Relaxed structures: P21/c NdS2(100) on P4/nmm NdSF(001)

1 cell of NdS2(100) on 2 of NdSF(001), with [010] along [100]; the film is strained by −2.2% and −2.6% in the plane and +1.8% along its normal. The learned potential PET-MAD placed the film on the substrate, for up to three pairs of terminations. DFT then relaxed up to 6 Å on each side of the interface, with the rest of the substrate held and the rest of the film rigid, and the same atoms of each slab alone.

The interface (12 F, 24 Nd and 36 S atoms), relaxed in r2SCAN+rVV10:
72
Lattice="3.932 0 0 0 7.8641 0 0 0 57.6" pbc="T T F"
S 1.971 3.931 6.703
S 1.971 7.863 6.703
Nd 0.006 1.96 7.657
Nd 0.006 5.892 7.657
F 1.969 1.962 9.314
F 0.007 3.928 9.316
F 1.969 5.894 9.314
F 0.007 7.86 9.316
Nd 1.966 3.93 10.955
Nd 1.966 7.862 10.955
S 0 1.966 11.852
S 0 5.898 11.852
S 1.966 0 13.905
S 1.966 3.932 13.905
Nd 0 1.966 14.755
Nd 0 5.898 14.755
F 0 0 16.328
F 1.966 1.966 16.328
F 0 3.932 16.328
F 1.966 5.898 16.328
Nd 1.966 0 17.9
Nd 1.966 3.932 17.9
S 0 1.966 18.751
S 0 5.898 18.751
S 1.966 0 20.803
S 1.966 3.932 20.803
Nd 0.001 1.966 21.663
Nd 0 5.898 21.663
F 0.001 0 23.244
F 1.968 1.966 23.244
F 0.001 3.933 23.244
F 1.965 5.898 23.244
Nd 1.969 0.001 24.823
Nd 1.965 3.933 24.823
S 0.003 1.966 25.668
S 3.932 5.899 25.668
S 1.989 0.001 27.777
S 1.947 3.933 27.777
Nd 0.119 1.95 28.582
Nd 3.817 5.882 28.581
S 2.316 2.116 30.821
S 3.581 3.841 30.846
S 1.62 6.048 30.82
S 0.353 7.772 30.847
Nd 2.095 0.076 33.081
Nd 1.84 4.008 33.081
S 0.032 2.016 33.871
S 3.902 5.947 33.872
S 1.993 0.022 36.021
S 1.94 3.954 36.023
Nd 0.129 1.963 36.811
Nd 3.804 5.895 36.813
S 2.313 2.144 39.053
S 3.587 3.826 39.083
S 1.623 6.077 39.051
S 0.351 7.761 39.081
Nd 2.095 0.078 41.323
Nd 1.84 4.011 41.323
S 0.032 2.018 42.113
S 3.902 5.95 42.114
S 1.993 0.024 44.264
S 1.94 3.957 44.265
Nd 0.129 1.965 45.053
Nd 3.804 5.897 45.055
S 2.326 2.13 47.349
S 1.612 6.064 47.347
S 3.573 3.837 47.373
S 0.361 7.771 47.373
Nd 2.101 0.081 49.649
Nd 1.835 4.014 49.651
S 0.049 2.016 50.533
S 3.888 5.947 50.535

The strained slab of P21/c NdS2(100) alone (12 Nd and 24 S atoms), relaxed in r2SCAN+rVV10:
36
Lattice="3.932 0 0 0 7.8641 0 0 0 36" pbc="T T F"
S 2.011 0.017 6.653
S 1.926 3.949 6.653
Nd 0.145 1.944 7.53
Nd 3.792 5.876 7.53
S 2.325 2.125 9.747
S 1.612 6.057 9.747
S 3.588 3.852 9.779
S 0.348 7.784 9.779
Nd 2.096 0.081 12.013
Nd 1.841 4.013 12.013
S 0.033 2.021 12.803
S 3.904 5.952 12.804
S 1.994 0.027 14.954
S 1.941 3.959 14.955
Nd 0.13 1.968 15.743
Nd 3.805 5.9 15.745
S 2.315 2.149 17.985
S 3.588 3.83 18.015
S 1.624 6.082 17.984
S 0.352 7.766 18.013
Nd 2.096 0.083 20.255
Nd 1.841 4.016 20.256
S 0.033 2.023 21.045
S 3.904 5.955 21.046
S 1.994 0.029 23.196
S 1.941 3.961 23.197
Nd 0.13 1.97 23.985
Nd 3.805 5.902 23.987
S 2.328 2.135 26.282
S 3.574 3.842 26.305
S 1.613 6.069 26.279
S 0.363 7.776 26.305
Nd 2.102 0.086 28.581
Nd 1.836 4.019 28.583
S 0.05 2.02 29.465
S 3.89 5.952 29.467
